Relaxed surfaces of CuTa3Ru4 (Im-3m)

Miller indices refer to the conventional cell with roughly a = 6.2 Å. A slab's termination, or an adsorbate's site, needn't be the most stable one. Unless it was free, the lattice is the bulk crystal's, which may come from another functional.

A (110) slab (3 Cu, 12 Ru and 9 Ta atoms), relaxed in r2SCAN with the first 8 atoms held:
24
Lattice="5.3724 0 0 -1.7908 5.0652 0 0 0 25.8664" pbc="T T F"
Cu 0 0 11.837
Ru 2.686 0 11.837
Ru -0.895 2.533 11.837
Ta 1.791 2.533 11.837
Ru 0.895 1.266 14.03
Ta 3.582 1.266 14.03
Ta 0 3.799 14.03
Ru 2.686 3.799 14.03
Cu 1.791 2.533 7.44
Ta 0 0 7.454
Ru 2.686 0 7.599
Ru -0.895 2.533 7.599
Ru 0.897 1.269 9.631
Ta 3.589 1.261 9.604
Ta -0.007 3.804 9.604
Ru 2.685 3.797 9.631
Ta 0 0 16.246
Ru 2.686 0 16.256
Ru -0.895 2.533 16.256
Cu 1.791 2.533 16.255
Ru 0.833 1.178 18.336
Ru 2.749 3.887 18.336
Ta 3.438 1.368 18.412
Ta 0.144 3.697 18.412

A (211) slab (5 Cu, 20 Ru and 15 Ta atoms), relaxed in r2SCAN with the first 16 atoms held:
40
Lattice="5.3724 0 0 0 8.7731 0 0 0 26.2966" pbc="T T F"
Ru 0.895 2.193 11.249
Ta 3.582 2.193 11.249
Ru 0.895 6.58 11.249
Ta 3.582 6.58 11.249
Cu 1.791 0 12.515
Ru 4.477 0 12.515
Ta 1.791 4.387 12.515
Ru 4.477 4.387 12.515
Ta 0 2.193 13.781
Ru 2.686 2.193 13.781
Ta 0 6.58 13.781
Ru 2.686 6.58 13.781
Ru 0.895 0 15.048
Ta 3.582 0 15.048
Ru 0.895 4.387 15.048
Cu 3.582 4.387 15.048
Cu 3.566 0 7.638
Ru 1.127 4.387 7.585
Ta 3.669 4.387 7.617
Ru 0.89 0 7.674
Ta 1.781 2.183 8.62
Ta 1.781 6.591 8.62
Ru 4.398 2.246 8.765
Ru 4.398 6.527 8.765
Ta 0.029 0 9.959
Ru 2.7 0 10.038
Cu 0.015 4.387 9.999
Ru 2.703 4.387 10.003
Ru 4.513 2.151 16.335
Ta 1.851 2.254 16.311
Ta 1.851 6.519 16.311
Ru 4.513 6.622 16.335
Ru 2.732 0 17.582
Cu 0.012 0 17.715
Ta 0.11 4.387 17.745
Ru 2.903 4.387 17.741
Ru 1.087 2.212 18.629
Ru 1.087 6.562 18.629
Ta 3.784 2.052 18.731
Ta 3.784 6.721 18.731

A (321) slab (7 Cu, 28 Ru and 21 Ta atoms), relaxed in r2SCAN with the first 20 atoms held:
56
Lattice="5.3724 0 0 -1.7908 13.4012 0 0 0 26.5058" pbc="T T F"
Ta 1.791 0.957 11.595
Ru 4.477 0.957 11.595
Ru 0.895 7.658 11.595
Cu 3.582 7.658 11.595
Ta 1.791 5.265 12.424
Ru 4.477 5.265 12.424
Ru 0.895 11.965 12.424
Ta 3.582 11.965 12.424
Cu 0 2.872 13.253
Ru 2.686 2.872 13.253
Ru -0.895 9.572 13.253
Ta 1.791 9.572 13.253
Ru 0.895 0.479 14.082
Ta 3.582 0.479 14.082
Ta 0 7.179 14.082
Ru 2.686 7.179 14.082
Ru 0.895 4.786 14.911
Ta 3.582 4.786 14.911
Cu 0 11.487 14.911
Ru 2.686 11.487 14.911
Ru 2.95 12.883 7.58
Ta 0.145 12.796 7.66
Ta 3.464 10.551 8.274
Ru 0.863 10.444 8.421
Cu 1.847 3.764 8.482
Ru 4.545 3.787 8.49
Ta 0.009 1.459 9.021
Ru 2.626 1.34 9.148
Ta 1.875 8.059 9.129
Ru -0.871 8.207 9.164
Ta -0.069 5.796 9.835
Cu 1.797 12.418 9.944
Ru 2.585 5.776 9.997
Ru -0.898 12.41 9.951
Ta 3.598 3.36 10.71
Ru 0.896 3.348 10.826
Ta -0.038 10 10.765
Ru 2.663 10.034 10.759
Ru 4.522 2.395 15.748
Ta 3.642 9.145 15.743
Ta 1.822 2.405 15.769
Ru 0.933 9.03 15.753
Ru 2.778 0.002 16.562
Ru -0.878 6.669 16.551
Ta -1.692 13.35 16.554
Cu 1.76 6.61 16.702
Ru 2.769 4.254 17.252
Ta 0.036 4.346 17.394
Ru -0.672 10.958 17.533
Ta 1.93 10.959 17.563
Ru 2.855 8.636 17.996
Ru 0.954 1.874 18.06
Ta 0.192 8.481 18.075
Cu 3.631 1.953 18.233
Ru 2.846 12.952 18.824
Ta 0.219 13.034 18.92

A (100) slab (4 Cu, 16 Ru and 12 Ta atoms), relaxed in r2SCAN:
32
Lattice="6.2035 0 0 0 6.2035 0 0 0 27.3071" pbc="T T F"
Ru 1.648 1.648 7.686
Ru 4.556 4.556 7.686
Ta 3.102 3.102 8.946
Cu 0 0 9.023
Ta 3.102 0 8.984
Ta 0 3.102 8.984
Ru 4.627 1.577 10.511
Ru 1.577 4.627 10.511
Ru 1.516 1.516 10.571
Ru 4.688 4.688 10.571
Ta 0 0 12.122
Ta 3.102 0 12.102
Ta 0 3.102 12.102
Cu 3.102 3.102 12.101
Ru 4.659 1.544 13.632
Ru 1.544 4.659 13.632
Ru 1.557 1.557 13.675
Ru 4.646 4.646 13.675
Cu 0 0 15.206
Ta 3.102 0 15.205
Ta 0 3.102 15.205
Ta 3.102 3.102 15.185
Ru 4.618 1.586 16.736
Ru 1.586 4.618 16.736
Ru 1.525 1.525 16.797
Ru 4.678 4.678 16.797
Ta 3.102 0 18.324
Ta 0 3.102 18.324
Cu 3.102 3.102 18.284
Ta 0 0 18.361
Ru 4.75 1.454 19.621
Ru 1.454 4.75 19.621
